Relaxed structures from a DFT study of these cases:
- pyridine adsorbed on amorphous MoO3 with 4.1 OH per nm² (a model of molybdenum's native oxide)
- the reaction pyridine → C5H5N(H)* (in which the surface's O-H bond parts, with what it took from the surface in brackets) on amorphous MoO3 with 4.1 OH per nm² (a model of molybdenum's native oxide)
- the reaction pyridine → C5H4N* + H* (by C-H scission) on amorphous MoO3 with 4.1 OH per nm² (a model of molybdenum's native oxide)

They can include metastable forms and reference structures, such as a clean host or a free molecule. Learned potentials proposed many of the starting structures, and made any amorphous part.

A slab (C5H11Mo24NO75), relaxed in r2SCAN+rVV10 with the first 43 atoms held:
116
Lattice="13 0 0 -6.5 11.2583 0 0 0 32.5" pbc="T T F"
O -2.15 4.494 6
O -0.95 9.185 7.228
O 8.567 1.091 7.396
Mo -2.117 4.834 7.626
O -1.539 6.527 7.747
O 6.435 5.624 7.984
O 9.152 5.327 8.115
O -0.499 4.086 8.322
O 10.257 3.019 8.43
O 5.812 8.746 8.506
O 2.169 2.164 8.592
O 3.189 4.625 8.637
Mo -1.074 8.255 8.609
O 0.763 7.199 8.722
Mo 8.962 1.84 8.828
O 2.924 8.847 8.979
O 7.749 3.328 9.081
Mo 7.602 5.463 9.164
O -2.623 8.65 9.317
O 4.824 2.537 9.488
Mo 2.947 3.269 9.6
O 0.022 9.267 9.84
O 9.829 0.616 9.915
O -0.38 1.605 9.936
O 7.693 7.056 9.885
Mo 1.635 8.255 9.87
Mo -0.29 3.282 9.985
O -5.095 9.765 10.029
O 7.378 1.193 10.089
Mo 6.277 8.704 10.109
O -2.503 11.09 10.23
Mo 6.331 2.698 10.397
O 1.331 3.843 10.587
O 6.424 4.612 10.554
O -1.199 6.78 10.633
O 5.244 7.024 10.683
O 5.21 9.742 10.908
Mo -3.538 9.984 10.949
O 9.081 5.018 10.977
O -1.529 3.874 11.064
O 2.178 7.141 11.236
O 3.85 4.557 11.278
O 2.118 9.838 11.312
O 3.034 2.053 11.465
Mo 9.039 0.248 11.621
O 9.095 2.448 11.703
Mo 4.908 5.762 11.883
O -2.719 8.583 11.969
O 5.988 2.456 12.06
Mo 9.679 4.041 12.276
Mo -1.511 7.236 12.263
O 7.084 8.219 12.313
O -4.093 10.902 12.34
O 10.347 0.19 12.652
O 0.163 7.742 12.765
O 7.563 0.521 12.852
O -2.141 5.748 12.937
O 0.858 2.07 13.023
O 6.119 5.128 13.11
O 3.916 6.67 13.069
Mo 2.754 1.682 13.152
Mo 1.945 7.071 13.212
O 4.603 0.707 13.543
O 11.11 3.122 13.517
O 8.609 4.386 13.613
O 1.486 5.584 13.848
O 3.368 3.055 13.903
Mo 6.293 1.169 13.97
Mo 7.051 8.356 14.047
Mo -0.509 2.281 14.25
O -1.879 8.003 14.431
O 2.211 8.193 14.48
O 6.544 2.864 14.634
O -4.535 9.173 14.614
O 5.631 9.231 14.611
O 7.209 6.706 14.844
H -2.225 10.676 14.784
O 2.192 0.715 14.872
O 11.972 0.737 14.883
Mo 6.751 4.737 14.898
H 2.854 9.535 14.99
O 6.583 0.247 15.338
O 3.327 10.362 15.304
O 0.074 3.225 15.545
O -2.421 10.359 15.686
O 5.36 4.975 15.79
H 8.604 6.793 15.785
H -0.76 4.613 15.97
Mo -2.433 8.366 16.04
O 8.028 4.612 16.21
O -1.464 5.272 16.188
Mo 4.888 10.42 16.24
O -3.558 6.753 16.303
Mo -4.348 10.931 16.372
O 10.2 2.927 16.589
O 6.875 10.598 16.564
Mo 9.917 4.606 16.807
H 10.706 1.409 17.126
O -1.144 8.115 17.07
O 4.788 9.054 17.213
O -3.826 9.24 17.18
O 10.957 0.495 17.427
O 2.492 0.742 17.619
H 7.314 6.259 17.733
H -4.868 8.466 18.022
C 6.802 6.899 18.438
O 9.838 4.858 18.472
N 7.308 8.125 18.613
H 5.267 5.524 18.974
C 5.681 6.509 19.14
C 6.766 9.012 19.456
H -5.759 9.983 19.492
C 5.102 7.405 20.029
C 5.654 8.669 20.195
H 4.214 7.124 20.581
H 5.216 9.394 20.866

A slab (C5H11Mo24NO75), relaxed in r2SCAN+rVV10 with the first 43 atoms held:
116
Lattice="13 0 0 -6.5 11.2583 0 0 0 32.5" pbc="T T F"
O -2.15 4.494 6
O -0.95 9.185 7.228
O 8.567 1.091 7.396
Mo -2.117 4.834 7.626
O -1.539 6.527 7.747
O 6.435 5.624 7.984
O 9.152 5.327 8.115
O -0.499 4.086 8.322
O 10.257 3.019 8.43
O 5.812 8.746 8.506
O 2.169 2.164 8.592
O 3.189 4.625 8.637
Mo -1.074 8.255 8.609
O 0.763 7.199 8.722
Mo 8.962 1.84 8.828
O 2.924 8.847 8.979
O 7.749 3.328 9.081
Mo 7.602 5.463 9.164
O -2.623 8.65 9.317
O 4.824 2.537 9.488
Mo 2.947 3.269 9.6
O 0.022 9.267 9.84
O 9.829 0.616 9.915
O -0.38 1.605 9.936
O 7.693 7.056 9.885
Mo 1.635 8.255 9.87
Mo -0.29 3.282 9.985
O -5.095 9.765 10.029
O 7.378 1.193 10.089
Mo 6.277 8.704 10.109
O -2.503 11.09 10.23
Mo 6.331 2.698 10.397
O 1.331 3.843 10.587
O 6.424 4.612 10.554
O -1.199 6.78 10.633
O 5.244 7.024 10.683
O 5.21 9.742 10.908
Mo -3.538 9.984 10.949
O 9.081 5.018 10.977
O -1.529 3.874 11.064
O 2.178 7.141 11.236
O 3.85 4.557 11.278
O 2.118 9.838 11.312
O 3.015 2.062 11.431
Mo 9.016 0.253 11.622
O 9.074 2.442 11.694
Mo 4.918 5.754 11.886
O -2.696 8.603 11.999
O 5.998 2.464 12.06
Mo 9.675 4.03 12.273
Mo -1.514 7.228 12.257
O -4.106 10.905 12.331
O 7.14 8.288 12.374
O 10.311 0.193 12.668
O 0.152 7.719 12.791
O 7.527 0.497 12.872
O -2.162 5.75 12.928
O 0.798 1.992 12.997
Mo 2.701 1.706 13.109
O 6.117 5.116 13.105
O 3.914 6.658 13.073
Mo 1.958 7.055 13.204
O 4.557 0.825 13.467
O 11.097 3.11 13.499
O 8.602 4.375 13.605
Mo 6.233 1.166 13.949
O 3.223 3.109 13.878
O 1.483 5.577 13.867
Mo 7.106 8.376 14.116
Mo -0.561 2.208 14.249
O -1.896 7.939 14.524
O 2.207 8.185 14.462
O 6.56 2.822 14.623
O 5.693 9.204 14.679
O 7.204 6.686 14.846
O -4.468 9.147 14.808
O 2.228 0.721 14.856
O 11.938 0.653 14.851
Mo 6.783 4.729 14.91
H 2.956 9.545 15.087
O 6.362 0.184 15.34
O 3.266 10.358 15.545
O 0.123 3.063 15.55
O 5.37 4.909 15.783
H -1.536 10.758 15.772
O -1.585 5.257 15.89
H 8.473 6.797 15.959
O -2.391 10.3 15.985
Mo -2.499 8.326 16.089
O 8.058 4.594 16.185
O 10.194 2.811 16.338
H 0.655 4.582 16.311
H 0.583 6.902 16.309
O -3.667 6.79 16.443
Mo 4.881 10.525 16.433
Mo -4.324 11.066 16.394
O -6.053 10.792 16.628
Mo 10.036 4.626 16.664
N 1.388 5.084 16.832
C 1.4 6.421 16.825
H 10.395 2.029 16.914
O -1.237 8.003 17.141
H 2.22 3.269 17.358
C 2.328 4.343 17.436
H 2.447 8.175 17.438
O 4.978 9.125 17.392
O -3.938 9.272 17.387
O 10.983 0.552 17.492
C 2.422 7.095 17.46
O 2.601 0.953 17.552
H -4.72 8.774 17.65
C 3.361 4.973 18.095
C 3.414 6.363 18.099
O -2.738 4.827 18.315
H 4.124 4.376 18.574
H 4.232 6.884 18.579

A slab (C5H11Mo24NO75), relaxed in r2SCAN+rVV10 with the first 43 atoms held:
116
Lattice="13 0 0 -6.5 11.2583 0 0 0 32.5" pbc="T T F"
O -2.15 4.494 6
O -0.95 9.185 7.228
O 8.567 1.091 7.396
Mo -2.117 4.834 7.626
O -1.539 6.527 7.747
O 6.435 5.624 7.984
O 9.152 5.327 8.115
O -0.499 4.086 8.322
O 10.257 3.019 8.43
O 5.812 8.746 8.506
O 2.169 2.164 8.592
O 3.189 4.625 8.637
Mo -1.074 8.255 8.609
O 0.763 7.199 8.722
Mo 8.962 1.84 8.828
O 2.924 8.847 8.979
O 7.749 3.328 9.081
Mo 7.602 5.463 9.164
O -2.623 8.65 9.317
O 4.824 2.537 9.488
Mo 2.947 3.269 9.6
O 0.022 9.267 9.84
O 9.829 0.616 9.915
O -0.38 1.605 9.936
O 7.693 7.056 9.885
Mo 1.635 8.255 9.87
Mo -0.29 3.282 9.985
O -5.095 9.765 10.029
O 7.378 1.193 10.089
Mo 6.277 8.704 10.109
O -2.503 11.09 10.23
Mo 6.331 2.698 10.397
O 1.331 3.843 10.587
O 6.424 4.612 10.554
O -1.199 6.78 10.633
O 5.244 7.024 10.683
O 5.21 9.742 10.908
Mo -3.538 9.984 10.949
O 9.081 5.018 10.977
O -1.529 3.874 11.064
O 2.178 7.141 11.236
O 3.85 4.557 11.278
O 2.118 9.838 11.312
O 3.061 2.049 11.44
Mo 9.029 0.251 11.618
O 9.074 2.447 11.697
Mo 4.906 5.765 11.891
O -2.712 8.591 11.983
O 5.97 2.43 12.053
Mo 9.658 4.037 12.285
Mo -1.51 7.229 12.258
O -4.093 10.908 12.341
O 7.065 8.276 12.407
O 10.328 0.194 12.661
O 7.546 0.505 12.849
O 0.154 7.736 12.77
O -2.144 5.744 12.943
O 0.913 2.12 13.03
Mo 2.793 1.693 13.122
O 6.119 5.144 13.084
O 3.914 6.688 13.08
Mo 1.965 7.091 13.216
O 11.095 3.087 13.479
O 4.572 0.669 13.576
O 8.574 4.372 13.607
O 3.425 3.058 13.872
O 1.497 5.616 13.874
Mo 6.278 1.14 13.975
Mo 7.053 8.347 14.143
Mo -0.498 2.303 14.221
O -1.884 7.973 14.459
O 2.206 8.244 14.464
O 6.515 2.829 14.618
O -4.523 9.147 14.746
O 12.032 0.726 14.826
O 5.646 9.212 14.773
O 2.19 0.754 14.895
Mo 6.74 4.71 14.922
O 7.227 6.675 14.858
H -2.214 10.64 14.933
H 2.859 9.554 15.019
O 6.575 0.213 15.34
O 3.329 10.381 15.344
O -0.022 3.247 15.549
O 5.281 4.961 15.699
H 8.708 6.631 15.795
O -2.456 10.306 15.818
Mo -2.454 8.279 16.058
O 7.89 4.557 16.278
Mo 4.88 10.534 16.272
H -1.648 3.818 16.41
O -3.505 6.704 16.382
Mo -4.354 11.03 16.388
O -6.097 10.693 16.63
O 10.474 3.486 16.67
H 10.819 1.663 17.03
O -1.161 8.012 17.076
O 10.96 0.731 17.317
O -3.857 9.244 17.345
O 4.779 9.289 17.391
O 2.544 0.844 17.609
H -4.603 8.732 17.683
Mo 9.321 4.518 17.799
H 6.192 4.669 18.071
C 6.43 5.606 18.556
N 7.73 5.918 18.648
O -2.596 5.429 18.723
O 8.703 3.321 18.803
H 4.399 6.15 18.925
C 5.436 6.434 19.046
C 8.085 7.049 19.275
H -3.849 7.229 19.354
C 5.797 7.622 19.662
C 7.146 7.928 19.788
H 5.041 8.3 20.034
H 7.477 8.836 20.277

A slab (C5H11Mo24NO75), relaxed in r2SCAN+rVV10 with the first 43 atoms held:
116
Lattice="13 0 0 -6.5 11.2583 0 0 0 32.5" pbc="T T F"
O -2.15 4.494 6
O -0.95 9.185 7.228
O 8.567 1.091 7.396
Mo -2.117 4.834 7.626
O -1.539 6.527 7.747
O 6.435 5.624 7.984
O 9.152 5.327 8.115
O -0.499 4.086 8.322
O 10.257 3.019 8.43
O 5.812 8.746 8.506
O 2.169 2.164 8.592
O 3.189 4.625 8.637
Mo -1.074 8.255 8.609
O 0.763 7.199 8.722
Mo 8.962 1.84 8.828
O 2.924 8.847 8.979
O 7.749 3.328 9.081
Mo 7.602 5.463 9.164
O -2.623 8.65 9.317
O 4.824 2.537 9.488
Mo 2.947 3.269 9.6
O 0.022 9.267 9.84
O 9.829 0.616 9.915
O -0.38 1.605 9.936
O 7.693 7.056 9.885
Mo 1.635 8.255 9.87
Mo -0.29 3.282 9.985
O -5.095 9.765 10.029
O 7.378 1.193 10.089
Mo 6.277 8.704 10.109
O -2.503 11.09 10.23
Mo 6.331 2.698 10.397
O 1.331 3.843 10.587
O 6.424 4.612 10.554
O -1.199 6.78 10.633
O 5.244 7.024 10.683
O 5.21 9.742 10.908
Mo -3.538 9.984 10.949
O 9.081 5.018 10.977
O -1.529 3.874 11.064
O 2.178 7.141 11.236
O 3.85 4.557 11.278
O 2.118 9.838 11.312
O 3.034 2.053 11.469
Mo 9.039 0.247 11.621
O 9.095 2.449 11.703
Mo 4.909 5.763 11.883
O -2.723 8.581 11.968
O 5.988 2.456 12.061
Mo 9.68 4.041 12.276
Mo -1.51 7.238 12.262
O 7.064 8.231 12.316
O -4.092 10.902 12.34
O 10.343 0.188 12.656
O 0.166 7.743 12.761
O 7.561 0.52 12.851
O -2.143 5.751 12.939
O 0.857 2.065 13.025
O 6.126 5.132 13.105
O 3.917 6.668 13.071
Mo 2.752 1.679 13.156
Mo 1.945 7.071 13.212
O 4.605 0.703 13.547
O 11.11 3.123 13.514
O 8.609 4.386 13.613
O 3.368 3.052 13.907
O 1.485 5.585 13.851
Mo 6.294 1.169 13.97
Mo 7.052 8.361 14.05
Mo -0.514 2.276 14.25
O -1.857 8.019 14.424
O 2.216 8.193 14.478
O 6.54 2.865 14.634
O -4.527 9.178 14.602
O 5.637 9.21 14.664
O 7.222 6.708 14.838
H -2.219 10.69 14.8
O 2.198 0.712 14.877
O 11.964 0.734 14.877
Mo 6.759 4.735 14.893
H 2.879 9.522 15.012
O 6.588 0.25 15.34
O 3.341 10.345 15.346
O 0.07 3.215 15.549
O -2.415 10.363 15.699
O 5.365 4.989 15.781
H 8.605 6.779 15.77
H -0.748 4.6 15.968
Mo -2.435 8.372 16.026
O 8.03 4.616 16.203
O -1.448 5.268 16.181
O -3.536 6.737 16.255
Mo 4.898 10.442 16.287
Mo -4.346 10.931 16.381
O 10.191 2.941 16.555
O -6.126 10.634 16.568
Mo 9.924 4.62 16.79
H 10.689 1.45 17.103
O -1.166 8.108 17.08
H 6.239 7.208 17.214
O -3.854 9.215 17.162
O 4.813 9.103 17.3
O 10.949 0.545 17.426
O 2.527 0.739 17.618
H 8.213 8.264 17.985
C 6.659 6.874 18.15
O 9.861 4.857 18.461
H 5.247 5.328 18.521
N 7.75 7.515 18.587
C 6.12 5.844 18.893
C 8.364 7.19 19.731
H -3.742 7.752 19.964
C 6.729 5.494 20.091
C 7.862 6.177 20.519
H 6.329 4.682 20.685
H 8.37 5.911 21.434

A slab (C5H11Mo24NO75), relaxed in r2SCAN+rVV10 with the first 43 atoms held:
116
Lattice="13 0 0 -6.5 11.2583 0 0 0 32.5" pbc="T T F"
O -2.15 4.494 6
O -0.95 9.185 7.228
O 8.567 1.091 7.396
Mo -2.117 4.834 7.626
O -1.539 6.527 7.747
O 6.435 5.624 7.984
O 9.152 5.327 8.115
O -0.499 4.086 8.322
O 10.257 3.019 8.43
O 5.812 8.746 8.506
O 2.169 2.164 8.592
O 3.189 4.625 8.637
Mo -1.074 8.255 8.609
O 0.763 7.199 8.722
Mo 8.962 1.84 8.828
O 2.924 8.847 8.979
O 7.749 3.328 9.081
Mo 7.602 5.463 9.164
O -2.623 8.65 9.317
O 4.824 2.537 9.488
Mo 2.947 3.269 9.6
O 0.022 9.267 9.84
O 9.829 0.616 9.915
O -0.38 1.605 9.936
O 7.693 7.056 9.885
Mo 1.635 8.255 9.87
Mo -0.29 3.282 9.985
O -5.095 9.765 10.029
O 7.378 1.193 10.089
Mo 6.277 8.704 10.109
O -2.503 11.09 10.23
Mo 6.331 2.698 10.397
O 1.331 3.843 10.587
O 6.424 4.612 10.554
O -1.199 6.78 10.633
O 5.244 7.024 10.683
O 5.21 9.742 10.908
Mo -3.538 9.984 10.949
O 9.081 5.018 10.977
O -1.529 3.874 11.064
O 2.178 7.141 11.236
O 3.85 4.557 11.278
O 2.118 9.838 11.312
O 3.04 2.052 11.442
Mo 9.023 0.251 11.62
O 9.069 2.45 11.699
Mo 4.911 5.759 11.886
O -2.716 8.587 11.97
O 5.968 2.442 12.055
Mo 9.672 4.036 12.275
Mo -1.51 7.233 12.258
O -4.088 10.902 12.347
O 7.104 8.259 12.363
O 10.321 0.202 12.665
O 7.528 0.503 12.839
O 0.161 7.732 12.776
O -2.14 5.749 12.933
O 0.845 2.049 12.994
Mo 2.74 1.698 13.122
O 6.117 5.117 13.106
O 3.917 6.667 13.073
Mo 1.946 7.051 13.215
O 11.088 3.099 13.496
O 4.557 0.724 13.597
O 8.608 4.396 13.61
O 1.484 5.553 13.822
O 3.328 3.081 13.875
Mo 6.278 1.154 13.979
Mo 7.048 8.374 14.097
Mo -0.526 2.27 14.233
O -1.895 8.019 14.421
O 2.202 8.146 14.51
O 6.582 2.838 14.621
O 5.646 9.276 14.646
O -4.523 9.137 14.747
O 11.959 0.742 14.915
O 2.13 0.762 14.877
Mo 6.755 4.728 14.906
O 7.137 6.713 14.859
H -2.277 10.731 14.887
H 2.841 9.499 15.048
O 6.568 0.215 15.335
O 3.292 10.339 15.353
O 0.061 3.247 15.49
O 5.338 4.894 15.766
O -2.491 10.381 15.777
H -0.796 4.736 15.907
H 8.495 6.863 15.923
O -1.573 5.332 16.007
Mo -2.484 8.376 16.002
O 8.029 4.624 16.209
Mo 4.852 10.447 16.288
O -3.625 6.844 16.363
Mo -4.398 11.064 16.396
H 3.273 6.164 16.551
O -6.124 10.685 16.63
O 10.216 2.933 16.65
Mo 9.909 4.614 16.811
O -1.195 8.151 17.031
H 3.255 3.718 17.092
C 2.472 5.731 17.139
H 10.681 1.445 17.192
O 4.838 9.076 17.245
C 2.467 4.376 17.439
H 1.393 7.582 17.402
O -3.837 9.325 17.354
O 10.909 0.51 17.458
O 2.487 0.909 17.591
C 1.433 6.521 17.611
H -4.508 8.817 17.824
C 1.415 3.869 18.194
H 1.381 2.815 18.444
C 0.429 5.916 18.358
O 9.924 4.935 18.453
N 0.404 4.613 18.643
H -0.401 6.502 18.739

A slab (H6Mo24O75), relaxed in r2SCAN+rVV10 with the first 43 atoms held:
105
Lattice="13 0 0 -6.5 11.2583 0 0 0 32.5" pbc="T T F"
O -2.15 4.494 6
O -0.95 9.185 7.228
O 8.567 1.091 7.396
Mo -2.117 4.834 7.626
O -1.539 6.527 7.747
O 6.435 5.624 7.984
O 9.152 5.327 8.115
O -0.499 4.086 8.322
O 10.257 3.019 8.43
O 5.812 8.746 8.506
O 2.169 2.164 8.592
O 3.189 4.625 8.637
Mo -1.074 8.255 8.609
O 0.763 7.199 8.722
Mo 8.962 1.84 8.828
O 2.924 8.847 8.979
O 7.749 3.328 9.081
Mo 7.602 5.463 9.164
O -2.623 8.65 9.317
O 4.824 2.537 9.488
Mo 2.947 3.269 9.6
O 0.022 9.267 9.84
O 9.829 0.616 9.915
O -0.38 1.605 9.936
O 7.693 7.056 9.885
Mo 1.635 8.255 9.87
Mo -0.29 3.282 9.985
O -5.095 9.765 10.029
O 7.378 1.193 10.089
Mo 6.277 8.704 10.109
O -2.503 11.09 10.23
Mo 6.331 2.698 10.397
O 1.331 3.843 10.587
O 6.424 4.612 10.554
O -1.199 6.78 10.633
O 5.244 7.024 10.683
O 5.21 9.742 10.908
Mo -3.538 9.984 10.949
O 9.081 5.018 10.977
O -1.529 3.874 11.064
O 2.178 7.141 11.236
O 3.85 4.557 11.278
O 2.118 9.838 11.312
O 3.038 2.053 11.453
Mo 9.034 0.25 11.623
O 9.078 2.447 11.692
Mo 4.901 5.767 11.882
O -2.728 8.576 11.962
O 5.973 2.444 12.057
Mo 9.664 4.036 12.284
Mo -1.511 7.232 12.261
O -4.09 10.907 12.344
O 7.101 8.24 12.371
O 10.329 0.19 12.67
O 0.17 7.739 12.744
O 7.549 0.518 12.849
O -2.14 5.743 12.94
Mo 2.772 1.69 13.137
O 0.898 2.107 13.092
O 6.128 5.129 13.085
O 3.921 6.674 13.073
Mo 1.948 7.092 13.215
O 11.079 3.072 13.498
O 4.59 0.671 13.566
O 8.588 4.365 13.617
O 3.428 3.047 13.882
O 1.501 5.612 13.875
Mo 6.281 1.164 13.968
Mo 7.107 8.332 14.107
Mo -0.52 2.311 14.284
O -1.813 8.022 14.379
O 2.224 8.235 14.46
O 6.501 2.871 14.616
O -4.47 9.134 14.69
O 5.703 9.209 14.707
O 7.268 6.653 14.849
O 2.227 0.73 14.907
O 12.014 0.764 14.949
Mo 6.699 4.746 14.886
H -2.189 10.644 14.892
H 2.912 9.53 15.08
O 6.595 0.263 15.345
O 3.395 10.339 15.416
O -0.053 3.304 15.581
O 5.257 5.011 15.666
H 8.813 6.624 15.783
O -2.402 10.306 15.783
Mo -2.343 8.271 16.011
O 7.879 4.519 16.311
O -3.359 6.715 16.296
Mo 4.965 10.396 16.337
Mo -4.29 10.983 16.39
O -6.027 10.592 16.612
H -1.511 3.595 16.76
O 10.65 3.156 17.004
O -1.014 8.004 16.982
H 10.983 1.438 17.291
O 4.89 9.05 17.318
O -3.736 9.204 17.315
O 11.084 0.484 17.521
O 2.562 0.799 17.619
Mo 9.069 3.948 17.677
H -4.389 8.676 17.786
O 8.293 2.697 18.48
O 9.351 5.161 18.807

A slab (C5H11Mo24NO75), relaxed in r2SCAN+rVV10 with the first 43 atoms held:
116
Lattice="13 0 0 -6.5 11.2583 0 0 0 32.5" pbc="T T F"
O -2.151 4.494 6
O -0.95 9.185 7.229
O 8.567 1.091 7.396
Mo -2.117 4.834 7.626
O -1.539 6.527 7.747
O 6.435 5.624 7.984
O 9.152 5.327 8.115
O -0.499 4.087 8.322
O 10.257 3.019 8.43
O 5.813 8.746 8.506
O 2.169 2.164 8.592
O 3.189 4.625 8.637
Mo -1.074 8.255 8.609
O 0.763 7.199 8.722
Mo 8.963 1.84 8.828
O 2.924 8.847 8.979
O 7.749 3.328 9.081
Mo 7.602 5.463 9.164
O -2.623 8.65 9.317
O 4.824 2.537 9.488
Mo 2.947 3.269 9.6
O 0.022 9.267 9.84
O 9.829 0.616 9.915
O -0.38 1.605 9.937
O 7.693 7.056 9.885
Mo 1.635 8.255 9.87
Mo -0.291 3.282 9.985
O -5.095 9.765 10.029
O 7.378 1.193 10.089
Mo 6.277 8.704 10.109
O -2.503 11.09 10.23
Mo 6.331 2.698 10.397
O 1.331 3.843 10.587
O 6.424 4.612 10.554
O -1.199 6.78 10.633
O 5.244 7.024 10.683
O 5.21 9.742 10.908
Mo -3.538 9.984 10.949
O 9.081 5.018 10.977
O -1.529 3.874 11.064
O 2.178 7.141 11.236
O 3.85 4.557 11.278
O 2.118 9.838 11.312
O 2.999 2.064 11.42
Mo 9.036 0.252 11.627
O 9.109 2.441 11.692
Mo 4.917 5.756 11.882
O -2.684 8.598 12.001
O 6.001 2.44 12.058
Mo 9.683 4.04 12.265
Mo -1.497 7.231 12.266
O -4.119 10.887 12.334
O 7.188 8.248 12.391
O 10.349 0.187 12.658
O 0.185 7.729 12.778
O 7.596 0.515 12.894
O -2.133 5.735 12.923
Mo 2.774 1.683 13.112
O 0.796 1.894 13.068
O 6.145 5.219 13.096
O 3.849 6.672 13.084
Mo 1.94 6.926 13.151
O 4.546 0.815 13.442
O 11.119 3.072 13.523
O 1.421 5.374 13.462
O 8.618 4.369 13.6
Mo 6.251 1.164 13.939
O 3.192 3.107 13.898
Mo 7.194 8.336 14.124
Mo -0.554 2.173 14.25
O -1.828 7.898 14.524
O 6.573 2.779 14.613
O 2.047 7.853 14.737
O -4.384 9.134 14.739
O 5.77 9.241 14.705
O 11.89 0.579 14.91
O 2.325 0.669 14.919
Mo 6.752 4.724 14.892
O 7.267 6.7 14.917
H 2.373 8.765 14.917
O 6.331 0.127 15.319
O 3.229 10.175 15.404
O 0.103 3.094 15.514
O 5.322 4.875 15.728
H -1.398 10.684 15.709
H -0.855 4.557 15.902
H 8.543 6.75 16.004
O -2.267 10.224 15.995
Mo 4.774 10.4 16.04
O -1.599 5.172 16.057
Mo -2.41 8.213 16.118
O 8.09 4.483 16.237
O -3.574 6.72 16.443
Mo -4.067 11.021 16.429
O 10.305 2.75 16.663
Mo 9.865 4.414 16.838
O -5.959 10.818 16.829
H 10.72 1.305 17.199
O -1.137 7.914 17.154
O 4.96 8.952 17.237
O -3.899 9.196 17.322
O 11.016 0.365 17.405
H -4.785 8.761 17.538
O 2.869 0.877 17.589
H -6.206 11.15 17.704
C 5.511 7.878 17.789
H 3.619 6.874 17.869
N 6.829 7.873 18.029
C 4.669 6.813 18.12
O 9.836 4.71 18.5
C 7.338 6.8 18.65
C 5.221 5.709 18.742
H 8.406 6.819 18.834
H 4.597 4.86 18.991
C 6.582 5.702 19.025
H 7.064 4.863 19.507
